Relaxed structures: Y4Rh3Au

In Y4Rh3Au, one Y atom in 16 (13-fold site) was replaced by La, Lu or Hf. All runs used one cell of 32 atoms, in which the atoms and the lattice relaxed.

Y4Rh3Au (P4/mmm), relaxed in r2SCAN:
{"group": "P4/mmm", "cell": {"a": 3.436, "c": 14.042}, "sites": [["Au", "1d", 0.5, 0.5, 0.5], ["Rh", "1c", 0.5, 0.5, 0], ["Rh", "2h", 0.5, 0.5, 0.2441], ["Y", "2g", 0, 0, 0.1221], ["Y", "2g", 0, 0, 0.3649]]}

Y4Rh3Au (P4/mmm), relaxed in PBEsol:
{"group": "P4/mmm", "cell": {"a": 3.404, "c": 13.899}, "sites": [["Au", "1d", 0.5, 0.5, 0.5], ["Rh", "1c", 0.5, 0.5, 0], ["Rh", "2h", 0.5, 0.5, 0.244], ["Y", "2g", 0, 0, 0.122], ["Y", "2g", 0, 0, 0.3647]]}

La substituting for Y (13-fold site) in Y4Rh3Au (P4/mmm), 1 in 16, relaxed in r2SCAN:
{"group": "I4mm", "cell": {"a": 6.893, "c": 28.196}, "sites": [["Au", "8c", 0.2416, 0.2416, 0.7523], ["La", "2a", 0, 0, 0.1816], ["Rh", "8c", 0.2479, 0.2479, 0.6207], ["Rh", "8c", 0.2487, 0.2487, 0.3782], ["Rh", "8c", 0.2498, 0.2498, 0.9994], ["Y", "2a", 0, 0, 0.0592], ["Y", "2a", 0, 0, 0.3177], ["Y", "2a", 0, 0, 0.439], ["Y", "2a", 0, 0, 0.5606], ["Y", "2a", 0, 0, 0.6817], ["Y", "2a", 0, 0, 0.8197], ["Y", "2a", 0, 0, 0.9389], ["Y", "4b", 0, 0.5, 0.0602], ["Y", "4b", 0, 0.5, 0.182], ["Y", "4b", 0, 0.5, 0.3183], ["Y", "4b", 0, 0.5, 0.4389]]}

La substituting for Y (13-fold site) in Y4Rh3Au (P4/mmm), 1 in 16, relaxed in PBEsol:
{"group": "I4mm", "cell": {"a": 6.827, "c": 27.897}, "sites": [["Au", "8c", 0.242, 0.242, 0.7522], ["La", "2a", 0, 0, 0.1815], ["Rh", "8c", 0.2482, 0.2482, 0.6208], ["Rh", "8c", 0.2486, 0.2486, 0.3782], ["Rh", "8c", 0.2498, 0.2498, 0.9995], ["Y", "2a", 0, 0, 0.0593], ["Y", "2a", 0, 0, 0.3176], ["Y", "2a", 0, 0, 0.439], ["Y", "2a", 0, 0, 0.5605], ["Y", "2a", 0, 0, 0.6817], ["Y", "2a", 0, 0, 0.8197], ["Y", "2a", 0, 0, 0.939], ["Y", "4b", 0, 0.5, 0.0602], ["Y", "4b", 0, 0.5, 0.1819], ["Y", "4b", 0, 0.5, 0.3184], ["Y", "4b", 0, 0.5, 0.439]]}

Lu substituting for Y (13-fold site) in Y4Rh3Au (P4/mmm), 1 in 16, relaxed in r2SCAN:
{"group": "I4mm", "cell": {"a": 6.862, "c": 28.051}, "sites": [["Au", "8c", 0.2454, 0.2454, 0.2489], ["Lu", "2a", 0, 0, 0.1817], ["Rh", "8c", 0.2482, 0.2482, 0.1228], ["Rh", "8c", 0.2493, 0.2493, 0.8778], ["Rh", "8c", 0.2499, 0.2499, 0.5003], ["Y", "2a", 0, 0, 0.0614], ["Y", "2a", 0, 0, 0.3178], ["Y", "2a", 0, 0, 0.4392], ["Y", "2a", 0, 0, 0.5615], ["Y", "2a", 0, 0, 0.6829], ["Y", "2a", 0, 0, 0.8164], ["Y", "2a", 0, 0, 0.9388], ["Y", "4b", 0, 0.5, 0.0613], ["Y", "4b", 0, 0.5, 0.1826], ["Y", "4b", 0, 0.5, 0.3174], ["Y", "4b", 0, 0.5, 0.4391]]}

Lu substituting for Y (13-fold site) in Y4Rh3Au (P4/mmm), 1 in 16, relaxed in PBEsol:
{"group": "I4mm", "cell": {"a": 6.799, "c": 27.76}, "sites": [["Au", "8c", 0.2457, 0.2457, 0.249], ["Lu", "2a", 0, 0, 0.1816], ["Rh", "8c", 0.2484, 0.2484, 0.1227], ["Rh", "8c", 0.2492, 0.2492, 0.8779], ["Rh", "8c", 0.2499, 0.2499, 0.5003], ["Y", "2a", 0, 0, 0.0613], ["Y", "2a", 0, 0, 0.3179], ["Y", "2a", 0, 0, 0.4392], ["Y", "2a", 0, 0, 0.5613], ["Y", "2a", 0, 0, 0.6828], ["Y", "2a", 0, 0, 0.8166], ["Y", "2a", 0, 0, 0.9389], ["Y", "4b", 0, 0.5, 0.0613], ["Y", "4b", 0, 0.5, 0.1825], ["Y", "4b", 0, 0.5, 0.3175], ["Y", "4b", 0, 0.5, 0.4391]]}

Hf substituting for Y (13-fold site) in Y4Rh3Au (P4/mmm), 1 in 16, relaxed in r2SCAN:
{"group": "I4mm", "cell": {"a": 6.862, "c": 27.952}, "sites": [["Au", "8c", 0.2363, 0.2363, 0.2469], ["Hf", "2a", 0, 0, 0.1783], ["Rh", "8c", 0.2386, 0.2386, 0.125], ["Rh", "8c", 0.248, 0.248, 0.8777], ["Rh", "8c", 0.2482, 0.2482, 0.5009], ["Y", "2a", 0, 0, 0.0597], ["Y", "2a", 0, 0, 0.3188], ["Y", "2a", 0, 0, 0.4398], ["Y", "2a", 0, 0, 0.5628], ["Y", "2a", 0, 0, 0.6843], ["Y", "2a", 0, 0, 0.815], ["Y", "2a", 0, 0, 0.9382], ["Y", "4b", 0, 0.5, 0.0617], ["Y", "4b", 0, 0.5, 0.1827], ["Y", "4b", 0, 0.5, 0.317], ["Y", "4b", 0, 0.5, 0.4392]]}

Hf substituting for Y (13-fold site) in Y4Rh3Au (P4/mmm), 1 in 16, relaxed in PBEsol:
{"group": "I4mm", "cell": {"a": 6.799, "c": 27.668}, "sites": [["Au", "8c", 0.2364, 0.2364, 0.2471], ["Hf", "2a", 0, 0, 0.1785], ["Rh", "8c", 0.2392, 0.2392, 0.1248], ["Rh", "8c", 0.2477, 0.2477, 0.8777], ["Rh", "8c", 0.2481, 0.2481, 0.5008], ["Y", "2a", 0, 0, 0.0597], ["Y", "2a", 0, 0, 0.319], ["Y", "2a", 0, 0, 0.4398], ["Y", "2a", 0, 0, 0.5627], ["Y", "2a", 0, 0, 0.6841], ["Y", "2a", 0, 0, 0.8151], ["Y", "2a", 0, 0, 0.9383], ["Y", "4b", 0, 0.5, 0.0616], ["Y", "4b", 0, 0.5, 0.1826], ["Y", "4b", 0, 0.5, 0.3171], ["Y", "4b", 0, 0.5, 0.4391]]}
